Relaxed surfaces of ZrSO (P4/nmm)

Miller indices refer to the conventional cell with roughly a = 3.6 Å, c = 6.4 Å. A slab's termination, or an adsorbate's site, needn't be the most stable one. Unless it was free, the lattice is the bulk crystal's, which may come from another functional.

A (001) slab (4 O, 4 S and 4 Zr atoms), relaxed in r2SCAN:
12
Lattice="3.6007 0 0 0 3.6007 0 0 0 26.1106" pbc="T T F"
S 2.7 2.7 7.389
Zr 0.9 0.9 8.626
O 2.7 0.9 9.869
O 0.9 2.7 9.869
Zr 2.7 2.7 11.114
S 0.9 0.9 12.235
S 2.7 2.7 13.875
Zr 0.9 0.9 14.997
O 2.7 0.9 16.242
O 0.9 2.7 16.242
Zr 2.7 2.7 17.485
S 0.9 0.9 18.722
